Relaxed structures from a DFT study of interstitial H near the interface of Hf0.5Zr0.5O2/SiO2 on Si(001)

They can include metastable forms and reference structures, such as a clean host or a free molecule. Learned potentials proposed many of the starting structures, and made any amorphous part.

A periodic cell (H9Hf34O260Si244Zr32, charge -1), relaxed in HSE06:
579
Lattice="10.8885 10.8885 0 -10.8885 10.8885 0 1.0861 -0.355 38.0228" pbc="T T T"
O -2.562 8.111 0.249
O -8.03 13.614 0.178
O 2.85 13.609 0.172
O -2.568 18.995 0.223
Si -1.415 9.26 0.291
Si -6.854 14.739 0.299
Si 4.022 14.738 0.304
Si -1.431 20.153 0.262
Si 1.601 1.724 0.431
Si 2.026 7.057 0.358
Si -6.775 9.385 0.438
Si 4.119 9.401 0.441
Si 1.593 12.604 0.414
Si 2.005 17.941 0.386
Si -3.673 6.963 0.525
Si -3.686 17.853 0.494
Si -1.71 3.569 0.624
Si -3.382 12.679 0.595
Si 7.502 12.679 0.575
Si -1.708 14.456 0.624
Si 0.243 19.041 1.549
Si 0.26 8.137 1.551
Si -8.052 10.941 1.63
Si 2.833 10.945 1.633
Si 3.028 5.464 1.719
Si -2.401 10.902 1.732
Si 8.482 10.904 1.717
Si -5.214 13.671 1.674
Si 5.673 13.67 1.667
Si 3.022 16.349 1.732
Si -2.566 5.377 1.824
Si -5.249 8.188 1.76
Si 5.641 8.19 1.753
Si -2.575 16.272 1.804
Si 0.103 2.76 1.861
Si 0.104 13.642 1.856
Si -1.088 6.79 3.006
Si -9.358 9.534 3.001
Si 1.536 9.529 3.004
Si -6.613 12.266 2.987
Si 4.275 12.27 2.988
Si -1.099 17.684 2.997
Si 1.561 4.16 3.068
Si -6.546 6.798 3.135
Si 4.344 6.801 3.13
Si -3.851 9.568 3.058
Si 7.038 9.57 3.051
Si 1.559 15.041 3.074
Si -1.104 1.291 3.194
Si -3.962 4.103 3.168
Si -1.1 12.18 3.201
Si -3.959 14.998 3.166
Si -2.536 2.705 4.442
Si 0.221 5.486 4.449
Si -7.975 8.192 4.387
Si -2.475 8.162 4.374
Si 2.918 8.191 4.392
Si -5.255 10.916 4.389
Si 5.635 10.916 4.388
Si -7.958 13.631 4.378
Si -2.535 13.598 4.441
Si 2.932 13.63 4.385
Si 0.214 16.378 4.441
Si -2.478 19.055 4.373
Si -5.242 5.467 4.542
Si -10.628 10.838 4.495
Si 0.263 10.833 4.499
Si -5.243 16.358 4.539
Si -1.152 4.09 5.775
Si 4.253 4.083 5.802
Si -3.826 6.835 5.806
Si 1.574 6.845 5.784
Si 7.06 6.839 5.804
Si -6.602 9.545 5.762
Si -1.148 9.496 5.798
Si 4.291 9.545 5.764
Si -9.28 12.263 5.786
Si -3.904 12.253 5.781
Si 1.611 12.259 5.79
Si 6.986 12.252 5.784
Si -1.154 14.983 5.774
Si 4.256 14.972 5.808
Si 1.571 17.736 5.779
Si -1.146 20.389 5.794
Si 0.218 2.73 7.133
Si 2.915 5.473 7.138
Si -5.224 8.194 7.136
Si 5.668 8.195 7.139
Si -2.523 10.887 7.112
Si 8.373 10.89 7.114
Si -5.251 13.619 7.137
Si 0.217 13.62 7.13
Si 5.645 13.621 7.143
Si 2.915 16.368 7.135
Si -2.49 5.45 7.166
Si 0.211 8.158 7.167
Si -7.935 10.91 7.158
Si 2.958 10.909 7.162
Si -2.493 16.341 7.163
Si 0.213 19.052 7.164
Si -1.166 1.368 8.478
Si -3.882 4.086 8.501
Si 1.565 4.116 8.491
Si -6.588 6.816 8.492
Si -1.14 6.808 8.539
Si 4.3 6.812 8.489
Si -9.313 9.537 8.498
Si 1.577 9.529 8.495
Si -3.86 9.55 8.5
Si 7.039 9.55 8.498
Si -6.573 12.269 8.522
Si -1.17 12.254 8.469
Si 4.321 12.27 8.524
Si -3.891 14.974 8.49
Si 1.565 15.011 8.483
Si -1.139 17.702 8.531
Si 2.957 2.786 9.837
Si 0.172 10.871 9.818
Si 11.063 10.876 9.832
Si -2.544 13.599 9.843
Si 2.96 13.685 9.828
Si 0.216 5.443 9.887
Si 5.652 5.449 9.858
Si -5.233 5.454 9.862
Si -7.93 8.191 9.858
Si -2.522 8.18 9.875
Si 2.959 8.184 9.856
Si 8.376 8.183 9.876
Si -5.195 10.915 9.869
Si 5.709 10.917 9.864
Si 8.359 13.605 9.861
Si 0.216 16.339 9.878
Si 1.566 12.276 11.05
Si 1.566 1.386 11.079
Si -1.194 4.094 11.208
Si -3.896 6.824 11.225
Si 1.592 6.823 11.216
Si 6.996 6.819 11.21
Si -6.53 9.54 11.206
Si 4.374 9.534 11.186
Si -1.208 14.983 11.173
Si 1.59 17.719 11.212
Si 4.321 4.108 11.267
Si -1.181 9.543 11.254
Si 9.713 9.545 11.265
Si -3.862 12.252 11.281
Si 7.035 12.253 11.287
Si 4.321 15.003 11.268
Si 0.186 2.664 12.446
Si -7.919 10.981 12.411
Si 2.99 10.991 12.364
Si 0.164 13.549 12.396
Si -2.541 5.48 12.584
Si 2.974 5.518 12.604
Si -5.203 8.186 12.643
Si 0.222 8.18 12.565
Si 5.698 8.18 12.628
Si -2.545 16.356 12.564
Si 2.97 16.418 12.6
Si 0.227 19.069 12.578
Si -2.558 10.853 12.687
Si 8.339 10.858 12.698
Si -5.207 13.625 12.656
Si 5.684 13.629 12.653
Si 1.543 4.058 13.723
Si 1.69 9.62 13.685
Si 1.517 14.937 13.661
Si -9.218 9.61 13.754
Si -1.149 6.841 13.943
Si -6.607 12.217 13.932
Si -1.104 12.226 13.897
Si 4.281 12.211 13.913
Si 9.793 12.218 13.931
Si -1.156 17.711 13.92
Si 4.277 6.911 14.041
Si -3.864 15.016 14.019
Si 7.016 15.021 14.024
Si -6.637 6.931 14.06
Si 7.013 9.484 14.148
Si -3.875 9.489 14.156
Si 2.61 13.425 15.022
Si 0.05 16.069 15.043
Si 2.631 2.533 15.088
Si 0.05 5.198 15.074
Si 0.571 11.085 15.092
Si 0.566 0.192 15.174
Si -2.159 2.978 15.185
Si -7.598 8.799 15.23
Si 3.287 8.771 15.159
Si -5.779 10.42 15.227
Si 5.096 10.405 15.211
Si -2.159 13.857 15.187
Si -5.029 5.774 15.32
Si 5.875 5.76 15.331
Si -2.639 7.864 15.494
Si 8.254 7.853 15.467
O 1.567 1.406 15.59
O 1.563 12.292 15.572
O -1.039 14.973 15.645
O -1.05 4.101 15.653
O -3.818 6.775 15.747
O 7.074 6.775 15.769
H 0.849 16.692 16.118
H 0.816 5.818 16.175
O 3.027 14.316 16.316
O 3.047 3.311 16.445
O 0.281 10.203 16.444
O -2.715 13.095 16.517
O 8.185 13.1 16.516
O 2.47 8.614 16.598
H -5.498 10.847 16.628
H 5.362 10.826 16.616
O 0.343 21.169 16.586
O 5.175 5.359 16.74
O -8.357 8.712 16.709
O 5.151 16.311 16.739
O -1.949 19.008 16.94
O -2.015 8.105 17.002
Si 1.264 9.34 17.423
Si 1.32 20.296 17.566
Si 2.588 14.328 17.873
O 6.494 14.446 17.908
Si 2.578 3.403 17.994
O -0.883 5.947 18.049
Si -2.998 13.601 18.033
Si 7.882 13.621 18.019
O -4.422 14.369 17.969
O 1.082 14.935 18.047
O -0.823 16.841 17.972
O 1.07 4.038 18.087
Si 5.336 15.544 18.141
Si -1.101 7.539 18.236
O 0.347 8.245 18.162
Si -5.551 15.511 18.164
Si -1.067 18.427 18.189
O 0.372 19.161 18.212
O 2.635 12.806 18.365
O -1.649 3.499 18.495
O 1.931 10.29 18.53
O -1.65 14.413 18.456
O 2.612 1.94 18.646
O 3.834 4.218 18.646
O 3.836 15.091 18.595
Si -0.374 15.423 18.63
Si -0.385 4.527 18.679
O -8.906 10.298 18.739
O -3.279 12.372 19.012
O 7.497 12.399 18.968
O -4.945 5.569 19.326
O 5.972 5.553 19.322
Si 2.048 11.678 19.333
Si -8.846 11.673 19.612
O -1.827 18.654 19.621
O -1.773 7.858 19.702
O 0.57 12.209 19.79
O 0.517 1.231 19.968
O -4.148 10.098 20.026
O 6.635 10.134 20.016
O -0.155 4.748 20.247
O -0.165 15.629 20.206
Si -3.264 11.443 20.327
Si 7.479 11.494 20.296
O -1.67 11.134 20.568
O 9.054 11.196 20.589
O 2.981 11.486 20.616
Si -4.492 5.224 20.85
Si -4.5 16.085 20.855
O -7.982 11.528 20.956
O -3.04 4.592 21.122
Si -0.373 11.939 21.059
O -3.056 15.414 21.1
Si -0.534 1.048 21.157
Si -1.617 18.884 21.224
Si -1.663 8.063 21.316
Hf -4.879 8.843 21.348
Hf 6.032 8.778 21.31
O -4.514 6.704 21.526
O 6.399 6.671 21.538
O -5.63 15.086 21.476
O 5.31 15.063 21.479
O 4.149 8.271 21.622
O 6.937 12.228 21.625
O -0.436 19.843 21.571
O 3.248 5.829 21.713
O -3.761 12.118 21.689
O 3.3 16.676 21.731
O -0.569 9.059 21.828
Zr -1.161 15.378 21.833
Zr -1.141 4.503 21.886
O -0.776 13.286 21.93
O -0.847 2.45 21.975
O -6.718 8.268 21.963
O 7.935 8.544 22.025
O -1.533 6.637 22.111
O -3.039 8.6 22.093
O 2.829 14.084 22.056
O -1.497 17.473 22.072
O 1.602 7.807 22.181
O 0.53 11.264 22.247
Si 3.9 15.257 22.208
O 1.594 18.598 22.215
O 2.856 3.212 22.268
Si 3.882 4.446 22.257
Si 3.089 7.306 22.35
O 10.981 11.175 22.441
Si 3.055 18.093 22.448
Hf 2.872 11.991 22.509
O -5.479 10.311 22.611
O 5.739 10.038 22.793
Hf -7.712 11.984 22.886
O 0.424 4.839 23.216
Zr 0.794 9.295 23.213
O 0.398 15.681 23.183
Zr 0.72 20.133 23.175
O 2.737 10.065 23.314
Zr -3.297 6.683 23.393
O -8.281 10 23.367
Zr -3.274 17.606 23.377
Hf 6.578 11.779 23.516
O 4.595 12.385 23.478
Hf -4.327 11.789 23.581
O -5.972 12.877 23.621
O 1.594 1.845 23.793
O 1.604 12.829 23.811
O -4.417 15.979 23.786
O 3.832 4.718 23.898
O -4.425 5.061 23.874
O 3.886 15.389 23.88
O -2.013 4.922 23.96
O 3.435 7.379 24.024
Hf -0.417 12.539 23.999
O -2.469 12.933 24.03
O -2.028 15.803 23.956
Hf -0.45 1.544 24.06
O -5 7.635 24.111
O 8.44 12.816 24.103
O 3.374 18.066 24.105
Hf 1.886 3.851 24.249
O 5.963 7.685 24.193
Zr -6.421 9.214 24.179
Hf 1.862 14.794 24.253
Zr 4.461 9.401 24.36
O 0.612 18.733 24.716
Zr -0.426 6.069 24.785
O -2.113 7.476 24.83
O 0.644 7.903 24.762
O 10.638 10.615 24.846
O -0.168 10.724 24.758
Zr -0.445 16.928 24.776
O -2.074 18.367 24.827
O -4.622 10.159 24.909
Hf 5.083 5.991 25.004
Zr -3.375 14.564 25.012
O 6.314 12.994 25.111
Zr 7.499 14.596 25.08
Hf 5.037 16.814 25.082
O 6.171 10.4 25.237
O -7.147 11.293 25.181
O 0.129 3.106 25.335
O 0.096 13.997 25.336
O 1.422 5.532 25.515
O 3.634 11.082 25.468
O 1.407 16.399 25.492
O -4.304 12.565 25.601
Zr 4.389 12.979 25.675
O -5.274 14.94 25.869
O 2.734 3.028 25.964
Zr -6.285 13.122 26.034
O 2.675 13.972 25.979
Hf 2.193 7.36 26.092
O -7.204 8.78 26.058
O 5.568 15.052 26.121
Hf 2.145 18.223 26.103
O 3.781 8.708 26.216
O 6.829 6.115 26.3
O -4.147 6.346 26.355
O 3.792 6.039 26.558
O -2.163 9.751 26.552
O 3.749 16.983 26.603
O -1.078 5.994 26.655
O 8.561 9.739 26.729
O -1.045 16.831 26.655
Hf 8.374 7.519 26.833
Hf -2.537 7.611 26.846
Hf -0.24 10.479 26.849
Zr -3.982 10.627 26.768
Hf 10.462 10.414 26.875
O -2.879 14.526 26.933
O 1.462 0.773 26.965
O -2.93 3.716 27.002
O 1.361 9.129 27.043
Zr -7.869 10.458 26.967
O 1.242 20.006 26.962
O 1.572 11.671 27.111
O -0.89 12.361 27.104
O 9.939 12.353 27.117
Hf 0.916 2.689 27.205
Zr 6.625 10.404 27.174
Hf 0.965 13.59 27.247
Zr 3.157 10.366 27.317
O 4.836 12.076 27.428
O -6.081 11.554 27.461
O 6.68 8.415 27.612
O -4.282 8.831 27.665
Zr -4.363 15.649 27.849
Zr -4.401 4.988 27.928
O 1.91 6.873 28.145
O -0.903 7.89 28.131
O -5.884 14.13 28.12
O 1.875 17.761 28.131
O -0.911 18.75 28.126
O -0.497 3.896 28.285
O -3.53 11.925 28.261
O 7.265 11.96 28.328
O -0.507 14.784 28.294
O 2.27 3.677 28.403
O 2.23 14.676 28.437
Zr 3.248 5.417 28.485
Hf -1.986 13.347 28.461
Hf 8.858 13.37 28.459
O -2.848 6.195 28.6
O 4.903 9.811 28.582
Zr 3.38 16.382 28.613
O -2.863 16.934 28.595
O 4.883 14.764 28.656
Hf -0.933 5.842 28.83
Hf -0.926 16.711 28.841
O 5.177 6.105 28.913
O -5.683 6.5 28.91
O -0.335 10.346 28.927
O -8.093 9.663 28.954
O 10.586 10.305 28.968
Zr 0.751 8.534 29.148
Zr 0.826 19.382 29.065
Hf 5.727 8.008 29.333
O 2.476 9.834 29.293
Zr -5.226 12.586 29.289
Zr 5.611 12.949 29.256
O 0.897 1.836 29.479
Hf -5.077 8.365 29.489
O 0.853 12.79 29.497
O -3.628 14.275 29.455
O 7.301 14.373 29.476
O -5.458 10.461 29.829
O 3.731 12.433 29.864
O -7.152 12.339 29.963
O 0.175 6.88 30.233
O 0.178 17.813 30.227
Hf 2.36 2.892 30.313
Hf 2.325 13.847 30.302
O 2.955 5.013 30.418
O 7.317 8.259 30.386
H 5.639 11.177 30.439
O -1.683 12.737 30.373
O 9.24 12.769 30.358
O -3.496 8.178 30.52
O 2.876 16.001 30.493
Hf -7.32 10.327 30.618
Hf 3.824 10.45 30.585
Zr -0.023 11.365 30.69
Zr 10.852 11.364 30.672
O -1.342 4.649 30.85
O -1.367 15.533 30.84
O 4.581 8.557 30.939
O -6.469 8.464 31
O 0.93 20.249 30.982
O 0.568 9.338 31.062
O -5.073 13.394 31.328
O 5.81 13.59 31.35
Zr -2.998 14.111 31.468
Zr 7.897 14.168 31.495
O 1.979 0.854 31.708
O 1.064 3.676 31.729
O 1.997 11.74 31.65
O 1.024 14.59 31.757
Si 7.681 8.444 31.94
Si -0.3 4.471 32.057
Si -3.177 8.406 32.08
Si -0.344 15.388 32.067
O 3.485 3.344 32.188
O -3.756 5 32.222
O 3.434 14.257 32.206
O -3.807 15.827 32.156
O -1.736 18.797 32.203
Hf 0.251 18.753 32.213
O 2.425 7.216 32.265
Hf 0.208 7.808 32.279
O -1.763 7.767 32.399
O -3.341 9.971 32.402
O 7.433 9.978 32.368
O 9.847 11.013 32.388
O 2.378 18.102 32.371
Zr 2.529 5.179 32.516
O -0.974 11.146 32.467
Si -6.058 13.476 32.621
Si 4.81 13.546 32.617
Zr 2.459 16.074 32.565
O 0.364 5.768 32.74
O 3.275 9.859 32.699
O 7.76 12.616 32.707
O 0.293 16.709 32.731
O 6.523 7.604 32.81
O -7.67 9.838 32.801
O -3.136 12.617 32.753
O -4.404 7.644 32.917
O 4.295 12.025 32.933
O 4.756 5.966 33.007
Hf -6.829 7.945 33.045
Hf 4.083 7.96 32.974
Si -2.467 11.184 33.049
Si 8.363 11.154 32.999
Si 2.784 11.373 33.032
O -6.61 12 33.032
Si -8.121 11.363 33.098
O 4.752 16.85 33.073
O -1.094 3.566 33.179
Si -4.496 5.982 33.23
Si 6.403 5.962 33.163
O -1.13 14.476 33.188
O 0.303 8.71 34.048
O -5.461 14.211 33.952
O 5.411 14.234 33.967
O 0.276 19.604 34.016
O 1.936 0.783 34.415
O 1.976 11.659 34.371
O 2.48 5.252 34.478
O 2.423 16.124 34.529
O 8.202 10.967 34.623
O -3.687 16.744 34.585
O -3.699 5.876 34.651
O -2.657 10.969 34.665
Si -0.893 3.428 34.83
O 3.445 7.667 34.85
Si -0.902 14.315 34.833
O 3.422 18.535 34.922
O 0.629 2.882 35.198
O 0.62 13.739 35.176
O -1.623 18.345 35.344
O -1.256 4.896 35.389
O -1.593 7.45 35.397
O -2.092 13.393 35.382
O 3.481 13.425 35.442
O 8.806 13.382 35.356
O -1.254 15.787 35.4
Si 1.963 1.949 35.546
O 3.483 2.55 35.45
Si 2.496 6.503 35.498
Si -0.106 8.137 35.483
Si 1.963 12.815 35.519
Si -5.782 13.697 35.476
Si 5.099 13.702 35.483
Si 2.448 17.381 35.539
Si -0.138 19.036 35.45
Si -2.388 6.056 35.596
O -4.696 12.479 35.644
O 6.194 12.489 35.633
Si -2.398 16.944 35.562
Si -3.089 12.144 35.676
Si 7.799 12.14 35.651
O 0.991 7.006 35.838
O 0.946 17.908 35.846
O -0.062 9.219 36.725
O -5.456 14.701 36.724
O 5.421 14.704 36.731
O -0.102 20.123 36.694
O 1.882 1.252 37.009
O 2.942 5.935 36.959
O 1.884 12.119 36.986
O 2.873 16.807 37.005
O -2.999 5.984 37.1
O -3.026 16.892 37.063
H -5.044 9.599 37.249
O -2.751 11.683 37.179
O 8.145 11.682 37.154
H -0.145 3.652 37.322
H 5.856 9.624 37.259
H -0.14 14.521 37.317
O -6.778 7.901 38
O 4.116 7.925 37.989
